Relaxed point defects in BiZn2Li3O6 (C2/m)

Each is one defect in a periodic cell, named by the atoms that it adds and removes. Nearby atoms may have rearranged, and its site needn't be the most stable one. Unless it was free, the lattice is the bulk crystal's, which may come from another functional.

One O vacancy (Bi8Li24O47Zn16), relaxed in r2SCAN:
95
Lattice="3.5037 0 -9.846 -10.6348 0 0.0036 15.9522 9.2132 -0.0055" pbc="T T T"
Zn 0.761 1.489 -9.827
Bi 0.838 4.584 -9.831
Bi 6.156 4.629 -9.833
Zn 16.713 7.724 -9.832
Bi -2.025 0 -9.592
O 1.775 0 -8.668
O 4.444 1.491 -8.699
O 6.999 3.035 -8.706
O 4.411 4.583 -8.691
O 9.729 4.63 -8.693
O 12.317 6.178 -8.708
O 9.762 7.722 -8.701
O -0.893 1.637 -8.593
O 1.753 3.102 -8.646
O 7.07 6.111 -8.648
O 15.059 7.576 -8.598
Li -0.028 0 -7.37
Li 2.56 1.636 -7.385
Li 5.316 2.906 -7.42
Li -0.016 2.953 -7.397
Li 2.67 4.49 -7.382
Li 7.988 4.723 -7.384
Li 5.302 6.26 -7.399
Li 10.634 6.307 -7.422
Li 7.877 7.577 -7.387
Li -5.586 0 -7.285
Li -2.549 1.935 -7.343
Li 13.403 7.278 -7.349
O -7.122 0 -6.068
O -1.794 0 -6.116
O -4.415 1.508 -6.138
O 0.901 1.508 -6.086
O -1.766 3.113 -6.087
O 3.558 3.078 -6.105
O 0.867 4.605 -6.072
O 6.184 4.609 -6.074
O 3.551 6.1 -6.089
O 8.875 6.135 -6.106
O 6.218 7.705 -6.088
O 11.537 7.705 -6.143
Bi -3.543 0 -4.963
Bi -8.868 0 -4.894
Zn -6.209 1.535 -4.905
Zn -0.891 1.533 -4.935
Zn -3.552 3.073 -4.89
Zn 1.769 3.078 -4.915
Bi -0.883 4.616 -4.927
Bi 4.434 4.597 -4.929
Zn 1.765 6.14 -4.892
Zn 7.087 6.135 -4.917
Zn 4.426 7.68 -4.937
Zn 9.743 7.678 -4.911
O -5.289 0 -3.778
O 0.007 0 -3.752
O -2.672 1.499 -3.762
O -0.029 3.089 -3.753
O 5.302 3.086 -3.753
O 2.689 4.608 -3.768
O 8.006 4.605 -3.769
O 5.288 6.124 -3.755
O 10.619 6.127 -3.755
O 13.28 7.714 -3.767
O 2.63 1.523 -3.744
O 7.947 7.69 -3.746
Li -1.678 0 -2.523
Li 0.816 1.731 -2.513
Li -1.83 2.966 -2.458
Li 3.612 2.988 -2.465
Li 0.903 4.635 -2.455
Li 6.221 4.578 -2.457
Li 3.487 6.247 -2.46
Li 8.93 6.225 -2.466
Li 6.133 7.483 -2.515
Li -7.019 0 -2.425
Li -4.527 1.493 -2.353
Li 11.425 7.72 -2.359
O -0.883 1.5 -1.175
O -6.254 1.585 -1.222
O -3.516 3.082 -1.183
O 1.723 3.159 -1.225
O -0.933 4.604 -1.153
O 4.384 4.61 -1.155
O 1.802 6.131 -1.185
O 7.041 6.054 -1.227
O 9.698 7.628 -1.228
O 4.435 7.713 -1.177
O -8.825 0 -1.107
O -3.791 0 -1.002
Zn 2.614 1.65 -0.229
Zn 7.931 7.563 -0.231
Bi -10.633 0 0.003
Zn -5.318 3.042 -0.032
Zn -0.02 3.083 -0.008
Zn 5.298 6.13 -0.01
Zn 10.634 6.171 -0.038
